Relaxed structures from a DFT study of Y in place of Hf paired with a vacancy of O at the 180° domain wall on (010) in polar orthorhombic (Pca21) HfO2

They can include metastable forms and reference structures, such as a clean host or a free molecule. Learned potentials proposed many of the starting structures, and made any amorphous part.

The defect with the wall at one place (Hf55O111Y, charge +1), relaxed in r2SCAN+rVV10:
167
Lattice="5.0433 5.2312 0 -5.0433 5.2312 0 0.0001 0.0002 35.0619" pbc="T T T"
O -1.213 1.368 0.228
O -3.736 6.478 0.231
O 1.307 6.478 0.231
O -1.213 6.6 0.228
Hf 0.086 2.799 1.137
Hf -2.436 5.054 1.14
Hf 2.607 5.054 1.14
Hf 0.086 8.03 1.137
O -3.086 3.289 2.103
O 1.958 3.288 2.104
O -0.561 4.572 2.103
O -0.562 9.803 2.103
O -0.548 1.962 2.88
O -3.067 5.904 2.881
O 1.976 5.904 2.881
O -0.548 7.193 2.881
Hf 0.108 0.189 3.814
Hf 0.107 5.421 3.814
Hf -2.413 7.682 3.817
Hf 2.629 7.682 3.816
O -1.164 3.871 4.781
O -3.685 4.008 4.78
O 1.359 4.008 4.781
O -1.165 9.101 4.783
O -1.152 1.249 5.204
O -1.151 6.481 5.207
O -3.675 6.631 5.206
O 1.369 6.629 5.206
Hf 0.1 2.807 6.126
Hf -2.422 5.079 6.132
Hf 2.623 5.08 6.129
Hf 0.103 8.038 6.129
O -3.104 3.326 7.128
O 1.929 3.333 7.135
O -0.584 4.564 7.133
O -0.586 9.793 7.132
O -0.568 1.962 7.857
O -3.086 5.935 7.863
O 1.955 5.937 7.864
O -0.564 7.192 7.865
Hf 0.113 0.2 8.804
Hf 0.123 5.428 8.802
Hf -2.407 7.706 8.803
Hf 2.64 7.701 8.807
O -1.153 3.87 9.802
O -3.682 4.029 9.792
O 1.374 4.045 9.822
O -1.168 9.103 9.798
O -1.139 1.245 10.189
O 1.387 1.439 10.202
O -1.13 6.483 10.2
O 1.392 6.66 10.218
Hf 0.107 2.824 11.138
Hf -2.402 5.104 11.117
Hf 2.63 5.113 11.147
Hf 0.098 8.042 11.119
O -0.621 9.768 12.141
O -3.174 3.385 12.163
O 1.863 3.403 12.245
O -0.613 4.564 12.189
O -0.624 1.939 12.796
O -3.066 5.982 12.81
O 1.95 5.94 12.909
O -0.547 7.165 12.874
Hf 0.185 0.199 13.747
Hf -2.411 2.532 13.778
Hf -2.325 7.743 13.81
Hf 0.162 5.414 13.856
O -1.136 3.839 14.82
O -1.099 9.14 14.828
O -3.634 4.15 14.903
O -1.095 1.24 15.085
O 1.379 1.547 15.058
O 1.378 4.132 15.211
O -1.124 6.452 15.219
O 1.394 6.822 15.204
Hf 0.015 2.693 16.128
Hf -2.402 5.16 16.23
Hf 2.698 5.346 16.213
Hf 0.029 8.044 16.229
O -0.717 4.358 17.257
O -3.482 3.662 17.406
O 3.692 4.053 17.401
O -3.355 6.55 17.53
O -1.034 1.698 17.565
O 1.693 5.975 17.821
O -0.682 6.945 17.838
Y -4.916 5.283 18.801
Hf 0.073 5.316 18.93
Hf 2.558 7.631 18.95
Hf -2.273 7.649 18.992
O 1.445 3.939 19.711
O -1.113 3.748 19.84
O -3.598 3.923 19.967
O -1.098 8.96 20.019
O 3.843 6.465 20.233
O -3.62 6.563 20.235
O -1.158 6.397 20.251
O 1.34 6.532 20.273
Hf 0.135 2.7 21.229
Hf -2.391 5.003 21.288
Hf 2.672 5.011 21.255
Hf 0.176 7.98 21.326
O 1.971 3.246 22.167
O -0.506 4.52 22.156
O -0.534 9.773 22.235
O -3.047 3.249 22.258
O -0.555 1.907 22.953
O -3.086 5.871 22.966
O 1.965 5.867 22.955
O -0.581 7.123 22.973
Hf 0.097 5.362 23.93
Hf -2.436 7.638 23.935
Hf 0.097 0.146 23.962
Hf 2.627 7.62 23.972
O 1.314 3.831 24.845
O -1.205 3.95 24.84
O 1.316 9.056 24.861
O -1.211 9.181 24.852
O -1.172 1.215 25.316
O -1.181 6.446 25.3
O -3.696 6.574 25.308
O 1.338 6.553 25.302
Hf 0.05 2.772 26.246
Hf -2.475 5.023 26.242
Hf 2.566 5.016 26.247
Hf 0.039 7.993 26.238
O -1.829 3.251 27.177
O -4.359 4.545 27.18
O 0.689 4.543 27.181
O -1.835 8.479 27.183
O 0.686 1.925 27.961
O -1.837 5.875 27.961
O 3.204 5.875 27.961
O 0.687 7.155 27.958
Hf 0.03 0.154 28.918
Hf 0.03 5.388 28.921
Hf -2.493 7.649 28.925
Hf 2.551 7.65 28.92
O 1.292 3.841 29.853
O -1.231 3.972 29.852
O 3.812 3.971 29.853
O 1.292 9.071 29.853
O -1.228 1.356 30.287
O -3.75 6.457 30.289
O 1.293 6.459 30.288
O -1.226 6.586 30.289
Hf 0.026 2.779 31.228
Hf -2.494 5.04 31.232
Hf 2.549 5.041 31.231
Hf 0.027 8.012 31.229
O -1.842 3.269 32.18
O -4.366 4.556 32.179
O 0.677 4.557 32.179
O -1.842 8.501 32.18
O 0.685 1.946 32.961
O -1.839 5.886 32.962
O 3.204 5.886 32.961
O 0.685 7.177 32.961
Hf 0.039 0.177 33.906
Hf 0.039 5.408 33.906
Hf -2.483 7.662 33.909
Hf 2.56 7.661 33.909
O -1.187 3.864 34.834
O -3.707 3.981 34.831
O 1.337 3.982 34.831
O -1.187 9.095 34.834
